Relaxed structures from a DFT study of Ge on Mo's site in free-standing monolayer 2H-MoSe2

They can include metastable forms and reference structures, such as a clean host or a free molecule. Learned potentials proposed many of the starting structures, and made any amorphous part.

A slab (GeMo35Se72), relaxed in HSE06:
108
Lattice="19.6876 0 0 -9.8438 17.05 0 0 0 19" pbc="T T F"
Se 9.84 1.895 7.848
Se 11.479 4.737 7.849
Se -1.657 4.802 7.831
Se 1.647 4.83 7.806
Se -3.286 7.598 7.843
Se 3.286 7.598 7.849
Se 6.561 7.574 7.848
Se 9.842 7.572 7.849
Se 13.123 7.576 7.849
Se -4.906 10.405 7.843
Se -1.633 10.424 7.846
Se 1.641 10.428 7.844
Se 4.913 10.414 7.844
Se -6.515 13.214 7.831
Se 6.538 13.231 7.837
Se 0.008 13.257 7.844
Se -4.837 16.061 7.807
Se -1.62 16.096 7.849
Se 1.632 16.097 7.844
Se 4.882 16.096 7.836
Se 3.241 1.871 7.891
Se 6.558 1.891 7.851
Se 13.108 1.893 7.85
Se 16.387 1.912 7.853
Se 0 2.029 7.893
Se 4.917 4.734 7.851
Se 8.199 4.733 7.852
Se 14.758 4.747 7.855
Se -0.003 7.607 7.852
Se 8.194 10.405 7.85
Se 11.491 10.407 7.855
Se -3.258 13.244 7.852
Se 9.849 13.234 7.852
Se 3.276 13.258 7.851
Se -8.087 16.036 7.892
Se 8.168 16.083 7.902
Ge 0.036 0.019 9.495
Mo 9.849 0 9.5
Mo 16.326 0.006 9.499
Mo 4.921 2.841 9.5
Mo 8.199 2.835 9.5
Mo 11.474 2.844 9.5
Mo 14.746 2.844 9.5
Mo 1.641 3.027 9.5
Mo 17.963 2.952 9.499
Mo -3.283 5.723 9.5
Mo 0.007 5.714 9.5
Mo 3.275 5.706 9.5
Mo 6.555 5.683 9.5
Mo 9.84 5.681 9.5
Mo 13.118 5.688 9.5
Mo -4.921 8.526 9.501
Mo -1.647 8.541 9.501
Mo 1.643 8.545 9.5
Mo 4.925 8.529 9.5
Mo 8.2 8.514 9.5
Mo 11.485 8.516 9.5
Mo -6.529 11.345 9.5
Mo 6.542 11.35 9.5
Mo 9.837 11.348 9.5
Mo -3.271 11.353 9.501
Mo 0.005 11.369 9.5
Mo 3.277 11.363 9.5
Mo 8.171 14.135 9.499
Mo 11.536 14.08 9.499
Mo -4.891 14.198 9.5
Mo -1.622 14.201 9.5
Mo 1.636 14.207 9.5
Mo 4.914 14.204 9.5
Mo -6.403 16.958 9.5
Mo -3.264 17.033 9.5
Mo 3.256 17.041 9.5
Se 3.241 1.871 11.109
Se 6.558 1.891 11.148
Se 13.108 1.893 11.15
Se 16.388 1.911 11.146
Se 0.001 2.027 11.105
Se 4.917 4.734 11.148
Se 8.199 4.733 11.148
Se 14.759 4.746 11.145
Se -0.003 7.606 11.149
Se 8.194 10.405 11.149
Se 11.49 10.408 11.145
Se -3.258 13.244 11.149
Se 9.849 13.235 11.147
Se 3.277 13.258 11.148
Se -8.087 16.038 11.105
Se 8.171 16.085 11.092
Se 9.84 1.895 11.152
Se 11.479 4.737 11.151
Se -1.657 4.8 11.169
Se 1.647 4.83 11.194
Se -3.286 7.598 11.158
Se 3.286 7.598 11.151
Se 6.561 7.574 11.152
Se 9.842 7.573 11.151
Se 13.123 7.576 11.153
Se -4.907 10.406 11.158
Se -1.633 10.424 11.156
Se 1.641 10.428 11.156
Se 4.913 10.414 11.156
Se -6.516 13.215 11.169
Se 6.538 13.231 11.162
Se 0.008 13.257 11.156
Se -4.837 16.061 11.193
Se -1.621 16.097 11.151
Se 1.632 16.097 11.156
Se 4.883 16.096 11.162

A slab (GeMo35Se72), relaxed in HSE06:
108
Lattice="19.6876 0 0 -9.8438 17.05 0 0 0 19" pbc="T T F"
Se 0.033 2.117 7.67
Se 8.024 15.96 7.666
Se 13.084 1.899 7.832
Se 16.345 1.929 7.757
Se -1.665 4.81 7.791
Se 1.672 4.829 7.799
Se 14.741 4.769 7.832
Se 6.498 13.188 7.799
Se 4.846 16.088 7.791
Se 3.302 1.834 7.929
Se 6.563 1.883 7.897
Se 9.825 1.895 7.87
Se 4.931 4.729 7.88
Se 8.199 4.734 7.882
Se 11.468 4.746 7.862
Se -3.292 7.607 7.851
Se -0.003 7.61 7.851
Se 3.291 7.597 7.864
Se 6.566 7.576 7.876
Se 9.843 7.582 7.882
Se 13.116 7.594 7.87
Se -4.918 10.426 7.889
Se -1.645 10.433 7.872
Se 1.633 10.424 7.861
Se 4.91 10.402 7.864
Se 8.214 10.414 7.881
Se 11.494 10.425 7.897
Se 3.252 13.248 7.851
Se -6.533 13.265 7.926
Se -3.281 13.261 7.91
Se -0.013 13.258 7.872
Se 9.906 13.272 7.928
Se -4.91 16.075 7.926
Se -1.644 16.096 7.889
Se 1.61 16.098 7.851
Se -8.248 16.128 8.148
Ge 19.259 0.243 9.141
Mo 16.319 0.029 9.394
Mo 17.977 2.904 9.394
Mo 9.846 0.001 9.523
Mo 4.933 2.847 9.546
Mo 8.203 2.841 9.535
Mo 11.473 2.846 9.506
Mo 14.743 2.854 9.456
Mo 1.676 2.979 9.455
Mo -3.286 5.704 9.482
Mo 0 5.698 9.475
Mo 3.281 5.706 9.512
Mo 6.561 5.688 9.53
Mo 9.841 5.685 9.526
Mo 13.116 5.691 9.506
Mo -4.921 8.523 9.523
Mo -1.646 8.533 9.51
Mo 1.64 8.535 9.512
Mo 4.922 8.525 9.523
Mo 8.198 8.524 9.53
Mo 11.486 8.525 9.535
Mo -3.271 11.357 9.544
Mo 0.002 11.366 9.524
Mo 3.273 11.362 9.512
Mo 6.543 11.355 9.512
Mo 9.845 11.354 9.546
Mo 8.104 14.109 9.455
Mo -1.627 14.204 9.544
Mo 1.632 14.21 9.51
Mo 4.91 14.201 9.475
Mo 3.261 17.044 9.483
Mo -6.542 11.352 9.559
Mo -4.895 14.193 9.592
Mo -3.258 17.039 9.558
Mo -8.109 14.133 9.652
Mo -6.451 17.005 9.654
Se 0.04 1.865 10.957
Se 8.247 16.079 10.961
Se 13.132 1.896 11.13
Se 16.403 1.896 11.069
Se -1.648 4.718 11.111
Se 14.768 4.729 11.13
Se -0.007 7.573 11.147
Se 3.282 13.269 11.147
Se 4.935 16.119 11.111
Se 3.255 1.929 11.182
Se 6.572 1.902 11.197
Se 9.855 1.898 11.174
Se 8.204 4.74 11.18
Se 11.489 4.734 11.164
Se 1.627 4.783 11.163
Se 4.916 4.752 11.179
Se -3.277 7.566 11.16
Se 3.277 7.589 11.17
Se 6.559 7.58 11.181
Se 9.841 7.575 11.18
Se 13.128 7.567 11.174
Se -4.902 10.391 11.195
Se -1.626 10.406 11.18
Se 1.643 10.419 11.171
Se 4.91 10.418 11.17
Se 8.186 10.417 11.179
Se 11.483 10.407 11.197
Se -3.238 13.236 11.212
Se 6.516 13.249 11.162
Se 0.019 13.255 11.18
Se 9.801 13.267 11.182
Se -1.605 16.1 11.195
Se 1.653 16.105 11.16
Se -6.488 13.19 11.272
Se -8.028 16.003 11.334
Se -4.822 16.074 11.272

A slab (GeMo35Se72, charge +2), relaxed in HSE06:
108
Lattice="19.6876 0 0 -9.8438 17.05 0 0 0 19" pbc="T T F"
Se 6.574 1.897 7.849
Se 9.845 1.899 7.842
Se 13.117 1.897 7.848
Se 4.931 4.745 7.849
Se 8.207 4.738 7.849
Se 11.483 4.738 7.849
Se 14.76 4.743 7.848
Se -1.651 4.815 7.809
Se 1.655 4.815 7.81
Se -3.288 7.593 7.847
Se 3.289 7.594 7.846
Se 6.568 7.575 7.842
Se 9.845 7.575 7.849
Se 13.122 7.575 7.841
Se -4.912 10.406 7.846
Se -1.635 10.422 7.841
Se 1.637 10.422 7.842
Se 4.913 10.405 7.846
Se 8.201 10.409 7.848
Se 11.488 10.41 7.849
Se -6.5 13.212 7.81
Se 6.501 13.21 7.81
Se 0.001 13.256 7.841
Se -4.848 16.075 7.81
Se -1.623 16.102 7.846
Se 1.625 16.102 7.847
Se 4.849 16.073 7.808
Se 3.279 1.892 7.873
Se 16.415 1.89 7.873
Se 0.003 2.014 7.894
Se 0.001 7.601 7.853
Se 3.262 13.25 7.853
Se -3.261 13.25 7.853
Se 9.845 13.267 7.873
Se -8.102 16.045 7.894
Se 8.1 16.041 7.894
Ge 0.003 -0.001 9.496
Mo 9.845 0.011 9.5
Mo 8.212 2.84 9.501
Mo 11.479 2.839 9.5
Mo 14.752 2.85 9.5
Mo 4.938 2.851 9.5
Mo -1.674 3.001 9.5
Mo 1.677 2.999 9.5
Mo -3.278 5.7 9.5
Mo 0.001 5.697 9.5
Mo 3.282 5.704 9.5
Mo 6.566 5.69 9.501
Mo 9.845 5.683 9.501
Mo 13.125 5.69 9.5
Mo -1.646 8.54 9.5
Mo 1.648 8.54 9.5
Mo 4.931 8.52 9.501
Mo 8.2 8.52 9.501
Mo 11.491 8.52 9.501
Mo 14.757 8.52 9.5
Mo 9.844 11.349 9.5
Mo -6.545 11.359 9.5
Mo -3.271 11.354 9.5
Mo 0 11.367 9.5
Mo 3.273 11.354 9.501
Mo 6.546 11.358 9.5
Mo -8.085 14.099 9.5
Mo 8.085 14.099 9.5
Mo -4.91 14.202 9.5
Mo -1.624 14.207 9.5
Mo 1.626 14.207 9.5
Mo 4.91 14.201 9.5
Mo -6.409 17.004 9.5
Mo -3.265 17.04 9.5
Mo 3.269 17.04 9.5
Mo 6.408 16.999 9.499
Se 3.278 1.892 11.127
Se 16.415 1.89 11.126
Se 0.003 2.012 11.104
Se 0.001 7.6 11.148
Se 3.262 13.25 11.148
Se -3.261 13.25 11.148
Se 9.845 13.267 11.127
Se -8.103 16.046 11.104
Se 8.102 16.042 11.103
Se 6.574 1.897 11.152
Se 9.845 1.899 11.159
Se 13.117 1.897 11.152
Se 4.93 4.745 11.152
Se 8.207 4.738 11.152
Se 11.483 4.737 11.152
Se 14.76 4.743 11.152
Se -1.651 4.814 11.192
Se 1.655 4.815 11.19
Se -3.287 7.592 11.154
Se 3.289 7.594 11.155
Se 6.568 7.575 11.159
Se 9.845 7.575 11.152
Se 13.122 7.575 11.159
Se -4.912 10.406 11.154
Se -1.636 10.422 11.159
Se 1.637 10.422 11.159
Se 4.913 10.406 11.155
Se 8.201 10.409 11.152
Se 11.488 10.41 11.152
Se -6.501 13.213 11.191
Se 6.501 13.211 11.19
Se 0.001 13.256 11.159
Se -4.848 16.075 11.191
Se -1.623 16.102 11.155
Se 1.625 16.102 11.154
Se 4.849 16.073 11.191

A slab (GeMo35Se72, charge -1, net moment 1 μB), relaxed in r2SCAN+rVV10:
108
Lattice="19.822 0 0 -9.911 17.1663 0 0 0 19" pbc="T T F"
Se 6.618 1.905 7.847
Se 9.915 1.908 7.843
Se 13.218 1.904 7.845
Se 1.668 4.837 7.823
Se 4.959 4.779 7.848
Se 8.263 4.769 7.844
Se 11.568 4.767 7.845
Se 14.873 4.77 7.846
Se -1.656 4.851 7.809
Se 6.609 7.63 7.843
Se 9.914 7.628 7.844
Se 13.218 7.628 7.843
Se -3.305 7.651 7.84
Se 0.003 7.659 7.844
Se 3.308 7.652 7.836
Se -4.942 10.485 7.837
Se -1.648 10.498 7.837
Se 1.645 10.496 7.838
Se 4.94 10.48 7.836
Se 8.253 10.484 7.848
Se 11.572 10.485 7.847
Se -6.569 13.319 7.825
Se -3.29 13.346 7.845
Se -0.003 13.348 7.837
Se 3.282 13.337 7.844
Se 6.56 13.308 7.824
Se -4.904 16.198 7.824
Se -1.637 16.206 7.837
Se 1.634 16.206 7.84
Se 4.883 16.178 7.81
Se 3.313 1.915 7.855
Se 16.547 1.893 7.877
Se 0.006 2.02 7.891
Se 9.91 13.34 7.852
Se -8.206 16.185 7.899
Se 8.167 16.156 7.89
Ge 19.812 0.005 9.501
Mo 4.968 2.867 9.5
Mo 8.268 2.862 9.5
Mo 11.567 2.857 9.5
Mo 14.868 2.862 9.5
Mo -1.663 3.019 9.5
Mo 1.715 2.98 9.5
Mo 6.613 5.727 9.5
Mo 9.915 5.722 9.5
Mo 13.222 5.724 9.5
Mo -3.299 5.754 9.5
Mo 0 5.759 9.5
Mo 3.306 5.765 9.5
Mo -4.953 8.589 9.5
Mo -1.652 8.603 9.5
Mo 1.657 8.602 9.5
Mo 4.953 8.587 9.5
Mo 8.259 8.579 9.5
Mo 11.568 8.578 9.5
Mo -6.577 11.431 9.5
Mo -3.294 11.438 9.5
Mo -0.002 11.447 9.5
Mo 3.292 11.433 9.5
Mo 6.573 11.424 9.5
Mo 9.913 11.433 9.5
Mo -8.203 14.219 9.5
Mo 8.196 14.194 9.5
Mo -4.937 14.297 9.5
Mo -1.64 14.303 9.5
Mo 1.637 14.299 9.5
Mo 4.926 14.291 9.5
Mo -3.274 17.15 9.5
Mo 3.28 17.149 9.5
Mo 6.468 17.099 9.5
Mo -6.5 17.157 9.5
Mo -0.001 17.164 9.5
Se 3.313 1.915 11.145
Se 16.546 1.893 11.123
Se 0.006 2.02 11.11
Se 9.911 13.339 11.148
Se -8.206 16.185 11.101
Se 8.166 16.155 11.111
Se 6.618 1.905 11.153
Se 9.915 1.908 11.157
Se 13.218 1.904 11.154
Se 1.668 4.837 11.177
Se 4.959 4.779 11.152
Se 8.263 4.769 11.156
Se 11.568 4.767 11.154
Se 14.873 4.77 11.154
Se -1.656 4.851 11.191
Se 6.609 7.63 11.157
Se 9.914 7.628 11.156
Se 13.218 7.628 11.157
Se -3.305 7.651 11.16
Se 0.003 7.659 11.156
Se 3.308 7.652 11.164
Se -4.942 10.485 11.163
Se -1.648 10.498 11.162
Se 1.645 10.496 11.162
Se 4.94 10.479 11.164
Se 8.253 10.484 11.152
Se 11.572 10.485 11.153
Se -6.569 13.319 11.174
Se -3.29 13.346 11.155
Se -0.003 13.348 11.163
Se 3.282 13.337 11.156
Se 6.56 13.308 11.175
Se -4.904 16.198 11.176
Se -1.637 16.206 11.163
Se 1.634 16.206 11.16
Se 4.883 16.178 11.19

A slab (GeMo35Se72, charge -1, net moment 1 μB), relaxed in r2SCAN+rVV10:
108
Lattice="19.822 0 0 -9.911 17.1663 0 0 0 19" pbc="T T F"
Se 16.476 1.928 7.748
Se 0.054 2.097 7.663
Se 8.059 16.05 7.664
Se 13.181 1.907 7.817
Se -1.666 4.825 7.774
Se 11.552 4.777 7.845
Se 14.85 4.792 7.817
Se 1.689 4.851 7.788
Se -3.31 7.65 7.835
Se -0.002 7.657 7.831
Se 3.311 7.653 7.839
Se 1.639 10.493 7.844
Se 4.938 10.471 7.847
Se 3.262 13.332 7.834
Se 6.524 13.269 7.788
Se 1.616 16.203 7.835
Se 4.867 16.187 7.777
Se 3.351 1.865 7.875
Se 6.619 1.893 7.878
Se 9.898 1.906 7.854
Se 4.968 4.773 7.858
Se 8.26 4.77 7.862
Se 6.614 7.635 7.859
Se 9.912 7.641 7.866
Se 13.207 7.646 7.854
Se -4.951 10.498 7.873
Se -1.658 10.5 7.854
Se 8.272 10.499 7.869
Se 11.569 10.509 7.883
Se -0.018 13.345 7.856
Se -6.584 13.368 7.911
Se -3.303 13.351 7.892
Se 9.968 13.394 7.934
Se -4.935 16.191 7.909
Se -1.654 16.201 7.869
Se -8.318 16.276 8.156
Ge 19.367 0.221 9.161
Mo 16.415 0.008 9.392
Mo 14.854 2.865 9.447
Mo 18.129 2.91 9.387
Mo 1.715 2.965 9.437
Mo 4.97 2.869 9.52
Mo 8.266 2.864 9.522
Mo 11.558 2.864 9.495
Mo -3.299 5.731 9.471
Mo 0.002 5.733 9.461
Mo 6.613 5.731 9.515
Mo 9.912 5.727 9.514
Mo 13.212 5.728 9.495
Mo 3.305 5.76 9.495
Mo -4.95 8.578 9.512
Mo -1.654 8.587 9.499
Mo 1.652 8.591 9.499
Mo 4.95 8.583 9.511
Mo 8.257 8.59 9.52
Mo 11.566 8.59 9.524
Mo -6.586 11.435 9.547
Mo -3.291 11.434 9.533
Mo -0.002 11.439 9.513
Mo 3.287 11.435 9.502
Mo 6.576 11.428 9.507
Mo 9.913 11.447 9.542
Mo 8.125 14.201 9.459
Mo -1.639 14.3 9.534
Mo 1.635 14.301 9.502
Mo 4.924 14.288 9.469
Mo -3.272 17.15 9.546
Mo 0 17.162 9.514
Mo 3.276 17.155 9.474
Mo 3.408 0.004 9.607
Mo -4.927 14.288 9.58
Mo -8.149 14.262 9.659
Se 0.079 1.842 10.946
Se 8.246 16.162 10.983
Se 13.226 1.906 11.127
Se 16.53 1.899 11.066
Se -1.644 4.738 11.108
Se 1.648 4.803 11.139
Se 14.876 4.755 11.125
Se -0.004 7.618 11.141
Se 3.29 13.351 11.148
Se 4.948 16.218 11.114
Se 6.618 1.917 11.184
Se 9.923 1.91 11.167
Se 3.297 1.953 11.168
Se 4.952 4.788 11.163
Se 8.263 4.775 11.173
Se 11.571 4.766 11.158
Se -3.294 7.61 11.154
Se 3.297 7.641 11.167
Se 6.604 7.634 11.174
Se 9.911 7.631 11.174
Se 13.221 7.62 11.168
Se -4.935 10.462 11.189
Se -1.639 10.473 11.176
Se 1.648 10.484 11.167
Se 4.935 10.482 11.168
Se 8.243 10.495 11.178
Se 11.562 10.489 11.193
Se -3.263 13.329 11.208
Se 0.013 13.341 11.178
Se 6.535 13.325 11.169
Se 9.862 13.381 11.179
Se -1.62 16.207 11.195
Se 1.657 16.211 11.159
Se -6.525 13.283 11.27
Se -8.094 16.119 11.337
Se -4.883 16.201 11.251

A slab (GeMo35Se72, charge -1, net moment 1 μB), relaxed in HSE06:
108
Lattice="19.6876 0 0 -9.8438 17.05 0 0 0 19" pbc="T T F"
Se 9.847 1.893 7.849
Se -1.646 4.819 7.814
Se 1.657 4.805 7.83
Se -3.284 7.598 7.848
Se 3.284 7.6 7.843
Se 13.127 7.575 7.849
Se -4.909 10.412 7.844
Se -1.639 10.426 7.844
Se 1.632 10.424 7.845
Se 4.904 10.406 7.843
Se -6.526 13.226 7.831
Se 6.512 13.213 7.831
Se -0.005 13.256 7.844
Se -4.872 16.087 7.83
Se -1.627 16.095 7.844
Se 1.622 16.095 7.848
Se 4.847 16.066 7.814
Se 3.295 1.904 7.862
Se 6.574 1.891 7.855
Se 13.126 1.889 7.852
Se 16.432 1.879 7.886
Se 0.006 2.007 7.899
Se 4.925 4.748 7.855
Se 8.206 4.736 7.851
Se 11.489 4.734 7.853
Se 14.771 4.737 7.852
Se 0.002 7.606 7.851
Se 6.563 7.577 7.85
Se 9.846 7.575 7.851
Se 8.194 10.41 7.855
Se 11.493 10.41 7.855
Se 3.258 13.245 7.851
Se 9.843 13.243 7.861
Se -3.271 13.255 7.854
Se 8.108 16.04 7.898
Se -8.154 16.074 7.908
Ge 19.682 0.002 9.5
Mo 4.936 2.849 9.5
Mo 8.213 2.842 9.5
Mo 11.487 2.836 9.5
Mo 14.762 2.843 9.5
Mo -1.654 3.003 9.5
Mo 1.706 2.961 9.5
Mo -3.278 5.713 9.5
Mo -0.003 5.719 9.5
Mo 3.283 5.727 9.5
Mo 6.568 5.687 9.5
Mo 9.847 5.681 9.5
Mo 13.131 5.684 9.5
Mo -4.921 8.528 9.5
Mo -1.642 8.543 9.5
Mo 1.645 8.542 9.5
Mo 4.917 8.528 9.5
Mo 8.202 8.518 9.5
Mo 11.489 8.516 9.5
Mo 6.525 11.343 9.5
Mo 9.844 11.35 9.5
Mo -6.533 11.351 9.5
Mo -3.273 11.359 9.5
Mo -0.004 11.369 9.5
Mo 3.268 11.354 9.5
Mo -8.145 14.115 9.501
Mo 8.136 14.092 9.5
Mo -4.908 14.2 9.5
Mo -1.63 14.205 9.5
Mo 1.624 14.2 9.5
Mo 4.89 14.193 9.5
Mo -6.452 17.044 9.5
Mo -3.253 17.031 9.5
Mo -0.003 17.047 9.5
Mo 3.257 17.032 9.5
Mo 6.417 16.979 9.5
Se 3.295 1.904 11.139
Se 6.574 1.891 11.145
Se 13.126 1.889 11.148
Se 16.432 1.879 11.114
Se 0.006 2.008 11.102
Se 4.925 4.748 11.145
Se 8.207 4.736 11.149
Se 11.489 4.734 11.147
Se 14.771 4.737 11.148
Se 0.002 7.606 11.149
Se 6.563 7.577 11.15
Se 9.846 7.574 11.149
Se 8.194 10.41 11.145
Se 11.493 10.41 11.145
Se 3.258 13.245 11.149
Se 9.842 13.243 11.14
Se -3.271 13.255 11.147
Se 8.109 16.041 11.101
Se -8.154 16.075 11.093
Se 9.847 1.894 11.151
Se -1.646 4.819 11.186
Se 1.657 4.805 11.17
Se -3.284 7.598 11.152
Se 3.284 7.6 11.157
Se 13.127 7.575 11.151
Se -4.909 10.412 11.156
Se -1.639 10.426 11.156
Se 1.632 10.424 11.155
Se 4.904 10.406 11.157
Se -6.525 13.226 11.17
Se 6.513 13.213 11.169
Se -0.004 13.256 11.156
Se -4.872 16.087 11.171
Se -1.627 16.095 11.156
Se 1.622 16.095 11.152
Se 4.847 16.066 11.186

A slab (GeMo35Se72, charge -1, net moment 1 μB), relaxed in HSE06:
108
Lattice="19.6876 0 0 -9.8438 17.05 0 0 0 19" pbc="T T F"
Se 0.033 2.069 7.709
Se 8.007 15.97 7.715
Se 13.09 1.896 7.842
Se 16.359 1.92 7.786
Se -1.659 4.797 7.797
Se 1.672 4.817 7.804
Se 14.748 4.763 7.842
Se 6.477 13.185 7.798
Se 4.83 16.081 7.802
Se 3.329 1.862 7.885
Se 6.577 1.882 7.891
Se 9.832 1.894 7.872
Se 4.934 4.744 7.873
Se 8.204 4.739 7.877
Se 11.473 4.746 7.865
Se -3.288 7.6 7.853
Se -0.003 7.603 7.852
Se 3.287 7.601 7.855
Se 6.567 7.584 7.873
Se 9.844 7.589 7.881
Se 13.118 7.594 7.87
Se -4.913 10.423 7.885
Se -1.644 10.428 7.87
Se 1.628 10.422 7.86
Se 4.903 10.402 7.863
Se 8.212 10.428 7.881
Se 11.491 10.435 7.893
Se 3.241 13.244 7.854
Se -6.524 13.261 7.908
Se -3.274 13.259 7.902
Se -0.015 13.254 7.872
Se 9.897 13.303 7.942
Se -4.886 16.08 7.912
Se -1.636 16.092 7.882
Se 1.605 16.094 7.854
Se -8.204 16.129 8.104
Ge 19.35 0.158 9.19
Mo 16.286 0.016 9.419
Mo 1.703 2.947 9.448
Mo 17.992 2.905 9.414
Mo 8.209 2.846 9.53
Mo 11.477 2.846 9.509
Mo 4.938 2.852 9.526
Mo 14.747 2.85 9.469
Mo -3.278 5.701 9.488
Mo 0 5.693 9.475
Mo 3.28 5.721 9.504
Mo 6.568 5.695 9.523
Mo 9.843 5.69 9.523
Mo 13.119 5.693 9.508
Mo -4.918 8.521 9.521
Mo -1.644 8.531 9.51
Mo 1.641 8.534 9.509
Mo 4.916 8.526 9.519
Mo 8.199 8.533 9.527
Mo 11.487 8.533 9.531
Mo -6.538 11.355 9.549
Mo -3.267 11.357 9.539
Mo -0.001 11.362 9.523
Mo 3.265 11.358 9.512
Mo 6.531 11.354 9.513
Mo 9.845 11.367 9.543
Mo 8.06 14.102 9.468
Mo -1.626 14.203 9.54
Mo 1.624 14.205 9.513
Mo 4.892 14.192 9.484
Mo -3.244 17.033 9.549
Mo 0 17.046 9.524
Mo 3.248 17.037 9.491
Mo 3.398 0.004 9.599
Mo -8.078 14.152 9.642
Mo -4.89 14.188 9.577
Se 0.057 1.833 10.944
Se 8.185 16.066 10.979
Se 13.129 1.894 11.137
Se 16.408 1.895 11.083
Se -1.638 4.721 11.123
Se 14.771 4.731 11.135
Se 1.637 4.769 11.146
Se -0.003 7.568 11.144
Se 4.904 16.105 11.129
Se 3.276 1.938 11.163
Se 6.573 1.903 11.182
Se 9.852 1.899 11.171
Se 8.204 4.744 11.175
Se 11.489 4.737 11.163
Se 4.917 4.756 11.163
Se -3.274 7.566 11.16
Se 3.275 7.589 11.168
Se 6.559 7.584 11.174
Se 9.842 7.582 11.175
Se 13.128 7.573 11.171
Se -4.901 10.393 11.188
Se -1.628 10.404 11.179
Se 1.637 10.414 11.17
Se 4.903 10.412 11.169
Se 8.188 10.426 11.175
Se 11.484 10.42 11.19
Se -3.241 13.24 11.204
Se 6.492 13.234 11.178
Se 0.012 13.25 11.18
Se 3.267 13.26 11.152
Se 9.804 13.294 11.166
Se -4.845 16.09 11.242
Se -1.61 16.097 11.195
Se 1.641 16.1 11.166
Se -6.477 13.193 11.262
Se -8.045 16.014 11.291

A slab (GeMo35Se72, charge -2), relaxed in r2SCAN+rVV10:
108
Lattice="19.822 0 0 -9.911 17.1663 0 0 0 19" pbc="T T F"
Se 6.611 1.899 7.847
Se 9.91 1.903 7.844
Se 13.209 1.899 7.849
Se -1.663 4.831 7.821
Se 1.659 4.829 7.821
Se 4.95 4.774 7.847
Se 8.257 4.766 7.844
Se 11.563 4.766 7.845
Se 14.868 4.774 7.849
Se -3.304 7.649 7.836
Se 3.301 7.649 7.835
Se 6.603 7.63 7.843
Se 9.91 7.629 7.845
Se 13.216 7.629 7.844
Se -0.002 7.651 7.844
Se -4.939 10.48 7.836
Se -1.647 10.493 7.837
Se 1.644 10.493 7.837
Se 4.936 10.48 7.836
Se 8.25 10.488 7.848
Se 11.57 10.488 7.848
Se -6.56 13.31 7.821
Se -3.286 13.339 7.844
Se -0.001 13.343 7.837
Se 3.283 13.339 7.845
Se 6.557 13.311 7.823
Se -4.898 16.188 7.82
Se -1.636 16.2 7.836
Se 1.633 16.2 7.837
Se 4.894 16.188 7.822
Se 3.301 1.906 7.858
Se 16.518 1.905 7.861
Se -0.003 1.994 7.901
Se 9.909 13.349 7.858
Se -8.184 16.165 7.899
Se 8.18 16.167 7.901
Mo 4.958 2.862 9.498
Mo 8.261 2.857 9.499
Mo 11.558 2.857 9.5
Mo 14.861 2.862 9.501
Mo -1.702 2.978 9.501
Mo 1.699 2.976 9.499
Mo 6.605 5.725 9.498
Mo 9.909 5.72 9.499
Mo 13.214 5.724 9.5
Mo -3.3 5.762 9.5
Mo -0.002 5.752 9.499
Mo 3.297 5.762 9.498
Mo -4.95 8.586 9.499
Mo -1.655 8.599 9.499
Mo 1.652 8.599 9.499
Mo 4.947 8.586 9.498
Mo 8.254 8.58 9.499
Mo 11.565 8.579 9.499
Mo -6.571 11.427 9.499
Mo -3.291 11.433 9.499
Mo -0.001 11.443 9.499
Mo 3.288 11.433 9.5
Mo 6.568 11.427 9.5
Mo 9.91 11.437 9.5
Mo -8.185 14.202 9.5
Mo 8.183 14.203 9.501
Mo -4.931 14.288 9.499
Mo -1.638 14.297 9.499
Mo 1.635 14.297 9.5
Mo 4.927 14.289 9.501
Mo -6.483 17.149 9.499
Mo -3.273 17.14 9.499
Mo 3.269 17.14 9.501
Mo 6.479 17.148 9.501
Ge -9.909 17.164 9.499
Mo -0.002 17.156 9.5
Se 3.302 1.906 11.139
Se 6.61 1.899 11.15
Se 16.518 1.906 11.141
Se -0.002 1.995 11.1
Se 4.951 4.774 11.149
Se 9.91 13.348 11.142
Se -8.183 16.166 11.099
Se 8.182 16.168 11.099
Se 9.909 1.903 11.155
Se 13.208 1.899 11.152
Se -1.663 4.831 11.178
Se 1.66 4.83 11.177
Se 8.256 4.766 11.152
Se 11.562 4.766 11.153
Se 14.868 4.775 11.151
Se -3.304 7.649 11.163
Se 3.301 7.648 11.162
Se 6.603 7.629 11.154
Se 9.909 7.629 11.153
Se 13.215 7.629 11.155
Se -0.001 7.651 11.154
Se -4.939 10.48 11.163
Se -1.647 10.493 11.162
Se 1.644 10.493 11.162
Se 4.936 10.479 11.162
Se 8.25 10.487 11.15
Se 11.57 10.487 11.15
Se -6.56 13.31 11.178
Se -3.286 13.339 11.154
Se -0.002 13.343 11.162
Se 3.283 13.338 11.155
Se 6.557 13.31 11.178
Se -4.898 16.188 11.177
Se -1.637 16.2 11.162
Se 1.632 16.2 11.163
Se 4.894 16.188 11.18
